Relaxed crystal structures

Co2FeSb3O12 (I41md), relaxed in r2SCAN+U:
{"group": "I4_1md", "cell": {"a": 6.503, "c": 18.551}, "sites": [["Fe", "4a", 0, 0, 0], ["Co", "4a", 0, 0, 0.3339], ["Co", "4a", 0, 0, 0.6667], ["Sb", "4a", 0, 0, 0.1624], ["Sb", "4a", 0, 0, 0.4956], ["Sb", "4a", 0, 0, 0.828], ["O", "8b", 0, 0.3023, -0.0015], ["O", "8b", 0, 0.2991, 0.3324], ["O", "8b", 0, 0.3002, 0.6655], ["O", "8b", 0, 0.3067, 0.1617], ["O", "8b", 0, 0.3076, 0.4957], ["O", "8b", 0, 0.3073, 0.829]]}

Co2FeSb3O12 (P21/c), relaxed in r2SCAN+U:
{"group": "P2_1/c", "cell": {"a": 16.568, "b": 4.613, "c": 5.568, "beta": 112.44}, "sites": [["Fe", "2a", 0, 0, 0], ["Co", "4e", 0.3341, 0.0002, -0.0018], ["Sb", "4e", 0.1684, 0.0001, 0.4961], ["Sb", "2d", 0.5, 0, 0.5], ["O", "4e", 0.0541, 0.3093, 0.8508], ["O", "4e", 0.3859, 0.3024, 0.853], ["O", "4e", 0.7177, 0.3019, 0.8565], ["O", "4e", 0.2186, 0.2993, 0.3375], ["O", "4e", 0.5501, 0.3006, 0.342], ["O", "4e", 0.8821, 0.2974, 0.3449]]}

Co2FeSb3O12 (P21212), relaxed in r2SCAN+U:
{"group": "P2_12_12", "cell": {"a": 4.974, "b": 4.603, "c": 17.013}, "sites": [["Fe", "2a", 0, 0, 0.9781], ["Co", "2a", 0, 0, 0.3083], ["Co", "2a", 0, 0, 0.6415], ["Sb", "2b", 0, 0.5, 0.1337], ["Sb", "2b", 0, 0.5, 0.4665], ["Sb", "2b", 0, 0.5, 0.7998], ["O", "4c", 0.1734, 0.2772, 0.0475], ["O", "4c", 0.1819, 0.285, 0.3795], ["O", "4c", 0.1817, 0.2847, 0.7128], ["O", "4c", 0.329, 0.7421, 0.1221], ["O", "4c", 0.3248, 0.747, 0.4551], ["O", "4c", 0.3258, 0.7457, 0.7882]]}
